Relaxed structures from a DFT study of a free-standing 0.98 nm diameter [100] nanowire of Rh (Fm-3m); 21 atoms per repeat

They can include metastable forms, forms that only their symmetry keeps from distorting, and reference structures, such as a clean host or a free molecule. Many lattices were held, and may come from another functional.

A wire (21 Rh atoms), relaxed in PBEsol:
21
Lattice="3.8045 0 0 0 19.5 0 0 -9.75 16.8875" pbc="T F F"
Rh 1.902 3.571 4.592
Rh 1.902 6.179 4.592
Rh 0 4.875 5.714
Rh 0 2.285 5.854
Rh 0 7.465 5.854
Rh 1.902 1.023 7.139
Rh 1.902 3.576 7.145
Rh 1.902 6.174 7.145
Rh 1.902 8.727 7.139
Rh 0 2.145 8.444
Rh 0 4.875 8.444
Rh 0 7.605 8.444
Rh 1.902 1.023 9.748
Rh 1.902 3.576 9.742
Rh 1.902 6.174 9.742
Rh 1.902 8.727 9.748
Rh 0 2.285 11.033
Rh 0 7.465 11.033
Rh 0 4.875 11.174
Rh 1.902 3.571 12.296
Rh 1.902 6.179 12.296

A wire (21 Rh atoms), relaxed in r2SCAN:
21
Lattice="3.8045 0 0 0 19.5 0 0 -9.75 16.8875" pbc="T F F"
Rh 1.902 3.564 4.537
Rh 1.902 6.186 4.537
Rh 0 4.875 5.698
Rh 0 2.262 5.83
Rh 0 7.488 5.83
Rh 1.902 0.968 7.133
Rh 1.902 3.566 7.135
Rh 1.902 6.184 7.135
Rh 1.902 8.782 7.132
Rh 0 2.13 8.444
Rh 0 4.875 8.444
Rh 0 7.62 8.444
Rh 1.902 0.968 9.755
Rh 1.902 3.566 9.753
Rh 1.902 6.184 9.753
Rh 1.902 8.782 9.755
Rh 0 2.262 11.057
Rh 0 7.488 11.057
Rh 0 4.875 11.189
Rh 1.902 3.564 12.351
Rh 1.902 6.186 12.351
